Relaxed structures: Pt13In9 with Pd on 6 of 13 Pt sites

The cell and atoms relaxed within their starting symmetry. The learned potential PET-MAD chose the sites of any additives.

The crystal (In9Pd6Pt7), relaxed in r2SCAN:
{"group": "C2/m", "cell": {"a": 11.202, "b": 8.865, "c": 9.542, "beta": 125.65}, "sites": [["In", "2d", 0, 0.5, 0.5], ["In", "4i", 0.1774, 0, 0.1163], ["In", "4i", 0.2052, 0.5, 0.1665], ["In", "8j", 0.0376, 0.2105, 0.3085], ["Pd", "4i", 0.0446, 0.5, 0.8187], ["Pd", "8j", 0.1953, 0.2617, 0.6576], ["Pt", "2c", 0, 0, 0.5], ["Pt", "4e", 0.25, 0.25, 0], ["Pt", "4g", 0, 0.2513, 0], ["Pt", "4i", 0.2448, 0.5, 0.4922]]}
